Relaxed surfaces of CdAsP (Pna21)

Miller indices refer to the conventional cell with roughly a = 10.0 Å, b = 5.5 Å, c = 5.2 Å. A slab's termination, or an adsorbate's site, needn't be the most stable one. Unless it was free, the lattice is the bulk crystal's, which may come from another functional.

A (100) slab (8 As, 8 Cd and 8 P atoms), relaxed in r2SCAN+rVV10:
24
Lattice="5.308 0 0 0 5.4827 0 0 0 32.4119" pbc="T T F"
As 2.001 5.296 7.012
Cd 3.778 3.404 7.426
P 3.144 1.199 8.441
P 0.596 4.211 8.547
As 4.818 0.303 9.799
Cd 1.358 2.192 9.986
Cd 4.028 4.927 12.155
As 2.162 3.052 12.341
P 3.188 1.428 13.578
P 0.534 4.001 13.7
As 4.816 2.379 14.935
Cd 1.371 0.502 15.122
Cd 4.025 3.243 17.29
As 2.162 5.12 17.477
P 3.188 1.26 18.712
P 0.534 4.169 18.834
As 4.816 0.31 20.071
Cd 1.374 2.186 20.257
Cd 4.012 4.933 22.425
As 2.164 3.044 22.613
P 3.25 1.469 23.865
P 0.49 3.94 23.971
Cd 1.124 0.662 24.986
As 4.655 2.555 25.4

A (100) slab (12 As, 12 Cd and 12 P atoms), relaxed in r2SCAN+rVV10 with the first 12 atoms held:
36
Lattice="5.308 0 0 0 5.4827 0 0 0 42.4908" pbc="T T F"
Cd 3.983 3.264 17.269
As 2.14 5.131 17.456
P 3.151 1.279 18.671
P 0.497 4.204 18.781
As 4.794 0.351 19.995
Cd 1.329 2.219 20.183
Cd 3.983 4.96 22.308
As 2.14 3.093 22.496
P 3.151 1.463 23.71
P 0.497 4.02 23.82
As 4.794 2.39 25.035
Cd 1.329 0.523 25.222
As 1.974 5.315 6.995
Cd 3.753 3.421 7.404
P 3.117 1.216 8.423
P 0.569 4.227 8.528
As 4.792 0.319 9.781
Cd 1.33 2.208 9.97
Cd 4.003 4.941 12.137
As 2.136 3.067 12.323
P 3.161 1.442 13.559
P 0.508 4.015 13.682
As 4.788 2.393 14.919
Cd 1.345 0.517 15.103
Cd 3.999 3.258 27.388
As 2.134 5.135 27.572
P 3.162 1.273 28.808
P 0.507 4.184 28.932
As 4.79 0.326 30.168
Cd 1.349 2.2 30.354
Cd 3.984 4.95 32.521
As 2.138 3.06 32.71
P 3.223 1.486 33.962
P 0.463 3.958 34.067
Cd 1.099 0.68 35.086
As 4.628 2.574 35.495
